Relaxed structures: Pm-3m ThTe(110) on Fm-3m MgO(100)

5 cells of ThTe(110) on 12 of MgO(100), with [1-12] along [01-2]; the film is strained by +3.1% and −2.8% in the plane and +0.2% along its normal. The learned potential PET-MAD placed the film on the substrate, for up to three pairs of terminations. DFT then relaxed up to 6 Å on each side of the interface, with the rest of the substrate held and the rest of the film rigid, and the same atoms of each slab alone.

The interface (108 Mg, 108 O, 25 Te and 25 Th atoms), relaxed in r2SCAN+rVV10:
266
Lattice="2.9591 8.8772 0 -11.8363 0 0 0 0 44.8" pbc="T T F"
Mg -8.88 0 7.019
Mg -5.921 0 7.019
Mg -2.962 0 7.019
Mg -0.003 0 7.019
O -10.359 1.479 7.003
O -7.4 1.479 7.003
O -4.441 1.479 7.003
O -1.482 1.479 7.003
Mg -8.88 2.959 7.019
Mg -5.921 2.959 7.019
Mg -2.962 2.959 7.019
Mg -0.003 2.959 7.019
O -7.4 4.438 7.003
O -4.441 4.438 7.003
O -1.482 4.438 7.003
O 1.477 4.438 7.003
Mg -8.88 5.918 7.019
Mg -5.921 5.918 7.019
Mg -2.962 5.918 7.019
Mg -0.003 5.918 7.019
O -7.4 7.397 7.003
O -4.441 7.397 7.003
O -1.482 7.397 7.003
O 1.477 7.397 7.003
O -8.88 -0.001 9.126
O -5.921 -0.001 9.126
O -2.962 -0.001 9.126
O -0.003 -0.001 9.126
Mg -10.359 1.479 9.107
Mg -7.4 1.479 9.107
Mg -4.441 1.479 9.107
Mg -1.482 1.479 9.107
O -8.88 2.958 9.126
O -5.921 2.958 9.126
O -2.962 2.958 9.126
O -0.003 2.958 9.126
Mg -7.4 4.439 9.107
Mg -4.441 4.439 9.107
Mg -1.482 4.439 9.107
Mg 1.477 4.439 9.107
O -8.88 5.918 9.126
O -5.921 5.918 9.126
O -2.962 5.918 9.126
O -0.003 5.918 9.126
Mg -7.4 7.397 9.107
Mg -4.441 7.397 9.107
Mg -1.482 7.397 9.107
Mg 1.477 7.397 9.107
Mg -8.879 0 11.201
Mg -5.92 0 11.201
Mg -2.961 0 11.201
Mg -0.002 0 11.201
O -10.359 1.479 11.219
O -7.4 1.479 11.219
O -4.44 1.479 11.219
O -1.481 1.479 11.219
Mg -8.879 2.959 11.201
Mg -5.92 2.959 11.201
Mg -2.961 2.959 11.201
Mg -0.002 2.959 11.201
O -7.4 4.438 11.219
O -4.44 4.438 11.219
O -1.481 4.438 11.219
O 1.478 4.438 11.219
Mg -8.879 5.918 11.201
Mg -5.92 5.918 11.201
Mg -2.961 5.918 11.201
Mg -0.002 5.918 11.201
O -7.4 7.397 11.219
O -4.44 7.397 11.219
O -1.481 7.397 11.219
O 1.478 7.397 11.219
O -8.877 0 13.301
O -5.918 0 13.301
O -2.959 0 13.301
O 0 0 13.301
Mg -10.357 1.48 13.301
Mg -7.398 1.48 13.301
Mg -4.439 1.48 13.301
Mg -1.48 1.48 13.301
O -8.877 2.959 13.301
O -5.918 2.959 13.301
O -2.959 2.959 13.301
O 0 2.959 13.301
Mg -7.398 4.439 13.301
Mg -4.439 4.439 13.301
Mg -1.48 4.439 13.301
Mg 1.48 4.439 13.301
O -8.877 5.918 13.301
O -5.918 5.918 13.301
O -2.959 5.918 13.301
O 0 5.918 13.301
Mg -7.398 7.398 13.301
Mg -4.439 7.398 13.301
Mg -1.48 7.398 13.301
Mg 1.48 7.398 13.301
Mg -8.877 0 15.394
Mg -5.918 0 15.394
Mg -2.959 0 15.394
Mg 0 0 15.394
O -10.357 1.48 15.394
O -7.398 1.48 15.394
O -4.439 1.48 15.394
O -1.48 1.48 15.394
Mg -8.877 2.959 15.394
Mg -5.918 2.959 15.394
Mg -2.959 2.959 15.394
Mg 0 2.959 15.394
O -7.398 4.439 15.394
O -4.439 4.439 15.394
O -1.48 4.439 15.394
O 1.48 4.439 15.394
Mg -8.877 5.918 15.394
Mg -5.918 5.918 15.394
Mg -2.959 5.918 15.394
Mg 0 5.918 15.394
O -7.398 7.398 15.394
O -4.439 7.398 15.394
O -1.48 7.398 15.394
O 1.48 7.398 15.394
O -8.877 0 17.486
O -5.918 0 17.486
O -2.959 0 17.486
O 0 0 17.486
Mg -10.357 1.48 17.486
Mg -7.398 1.48 17.486
Mg -4.439 1.48 17.486
Mg -1.48 1.48 17.486
O -8.877 2.959 17.486
O -5.918 2.959 17.486
O -2.959 2.959 17.486
O 0 2.959 17.486
Mg -7.398 4.439 17.486
Mg -4.439 4.439 17.486
Mg -1.48 4.439 17.486
Mg 1.48 4.439 17.486
O -8.877 5.918 17.486
O -5.918 5.918 17.486
O -2.959 5.918 17.486
O 0 5.918 17.486
Mg -7.398 7.398 17.486
Mg -4.439 7.398 17.486
Mg -1.48 7.398 17.486
Mg 1.48 7.398 17.486
Mg -8.878 0.001 19.584
O -10.355 1.479 19.581
O -7.386 1.478 19.594
O -4.439 1.477 19.573
O -1.49 1.476 19.59
Mg -8.878 2.957 19.591
Mg -5.922 2.967 19.583
Mg -2.961 2.963 19.579
Mg 0.006 2.957 19.585
O -10.353 4.44 19.589
O -7.399 4.432 19.591
O -4.437 4.438 19.586
O -1.481 4.434 19.588
Mg -8.879 5.917 19.594
Mg -5.921 5.919 19.584
Mg -2.954 5.919 19.588
Mg 0.005 5.916 19.594
O -7.402 7.396 19.582
O -4.428 7.404 19.585
O -1.475 7.398 19.593
O 1.476 7.402 19.597
Mg -2.953 8.872 19.581
Mg 0.001 8.866 19.584
Mg 2.96 8.876 19.588
Mg -4.441 1.48 21.614
O -5.927 5.922 21.646
O -11.832 0.001 21.684
O -8.878 0.004 21.66
O -5.865 0.009 21.733
O -3 0.009 21.731
Mg -10.351 1.475 21.689
Mg -7.382 1.482 21.695
Mg -1.497 1.474 21.678
O -5.892 2.943 21.709
O -3.002 2.942 21.702
O -8.882 2.956 21.704
O 0.016 2.951 21.662
Mg -10.34 4.429 21.706
Mg -7.413 4.441 21.701
Mg -4.437 4.441 21.699
Mg -1.486 4.44 21.675
O -8.88 5.912 21.709
O -2.944 5.925 21.686
O 0.01 5.916 21.694
Mg -7.414 7.404 21.687
Mg -4.414 7.399 21.668
Mg -1.47 7.393 21.72
Mg 1.486 7.39 21.712
Mg -8.826 0.002 23.715
O -7.372 1.466 23.724
O -1.509 1.495 23.692
Mg -0.049 2.92 23.709
O -1.469 4.44 23.695
Mg -5.921 5.963 23.669
O -4.436 7.374 23.693
Mg -0.031 0.001 23.808
Mg -5.976 3.004 23.825
O -7.384 4.479 23.779
O -4.48 4.458 23.812
Mg -2.964 5.9 23.85
Mg 0.029 5.857 23.779
O -7.363 7.447 23.839
O 1.479 7.38 23.767
O -10.359 1.451 23.89
Mg -8.847 2.935 23.862
Mg -2.918 3.017 23.853
O -10.379 4.355 23.914
Mg -8.867 5.927 23.914
Mg -3.011 8.833 23.905
Mg 0.069 8.871 23.867
O -1.426 7.383 24
O -4.459 1.527 24.352
Te -1.323 0.814 26.841
Th -4.56 1.689 26.779
Te -2.538 4.356 26.843
Te -7.859 2.615 26.855
Th 0.859 3.614 26.904
Te -8.994 6.179 26.891
Th -0.652 7.046 26.915
Te -3.803 7.963 26.86
Th -7.059 8.809 26.94
Th -5.748 5.237 27.036
Th -7.277 0.838 29.525
Te -10.531 1.733 29.542
Th -1.929 2.61 29.517
Th -8.451 4.385 29.532
Te 0.119 5.282 29.538
Th -3.137 6.16 29.543
Th 2.186 7.943 29.517
Te -5.183 3.465 29.566
Te -6.39 7.064 29.567
Te -1.063 8.846 29.554
Te -1.353 0.836 32.276
Th -4.608 1.724 32.276
Te -7.863 2.612 32.276
Th 0.718 3.5 32.276
Te -2.537 4.387 32.276
Th -5.792 5.275 32.276
Te -9.047 6.163 32.276
Th -0.466 7.05 32.276
Te -3.72 7.938 32.276
Th -6.975 8.826 32.276
Th -7.275 0.843 35.024
Te -10.532 1.726 34.954
Th -1.948 2.618 35.024
Te -5.206 3.501 34.954
Th -8.458 4.393 35.024
Te 0.12 5.277 34.954
Th -3.132 6.169 35.024
Te -6.39 7.052 34.954
Th 2.194 7.944 35.024
Te -1.063 8.828 34.954
Th -4.622 1.728 37.498
Th 0.704 3.503 37.498
Th -5.806 5.279 37.498
Th -0.48 7.054 37.498
Th -6.989 8.83 37.498
Te -1.362 0.841 37.801
Te -7.872 2.617 37.801
Te -2.546 4.392 37.801
Te -9.056 6.167 37.801
Te -3.729 7.943 37.801

The strained slab of Pm-3m ThTe(110) alone (25 Te and 25 Th atoms), relaxed in r2SCAN+rVV10:
50
Lattice="2.9591 8.8772 0 -11.8363 0 0 0 0 25.6" pbc="T T F"
Te -1.296 0.806 7.293
Te -7.806 2.582 7.293
Te -2.48 4.357 7.293
Te -8.99 6.133 7.293
Te -3.664 7.908 7.293
Th -4.554 1.693 7.528
Th 0.772 3.468 7.528
Th -5.738 5.244 7.528
Th -0.412 7.019 7.528
Th -6.922 8.794 7.528
Th -7.213 0.806 10.035
Th -1.887 2.581 10.035
Th -8.397 4.357 10.035
Th -3.07 6.132 10.035
Th 2.256 7.908 10.035
Te -10.468 1.694 10.095
Te -5.141 3.469 10.095
Te 0.185 5.245 10.095
Te -6.325 7.02 10.095
Te -0.999 8.796 10.095
Te -1.293 0.805 12.8
Th -4.548 1.693 12.8
Te -7.803 2.581 12.8
Th 0.778 3.468 12.8
Te -2.477 4.356 12.8
Th -5.732 5.244 12.8
Te -8.987 6.131 12.8
Th -0.406 7.019 12.8
Te -3.661 7.907 12.8
Th -6.916 8.795 12.8
Th -7.215 0.811 15.548
Te -10.473 1.695 15.478
Th -1.889 2.587 15.548
Te -5.146 3.47 15.478
Th -8.399 4.362 15.548
Te 0.18 5.246 15.478
Th -3.072 6.138 15.548
Te -6.33 7.021 15.478
Th 2.254 7.913 15.548
Te -1.004 8.796 15.478
Th -4.563 1.697 18.022
Th 0.764 3.472 18.022
Th -5.746 5.247 18.022
Th -0.42 7.023 18.022
Th -6.93 8.798 18.022
Te -1.302 0.81 18.326
Te -7.812 2.585 18.326
Te -2.486 4.361 18.326
Te -8.996 6.136 18.326
Te -3.67 7.912 18.326
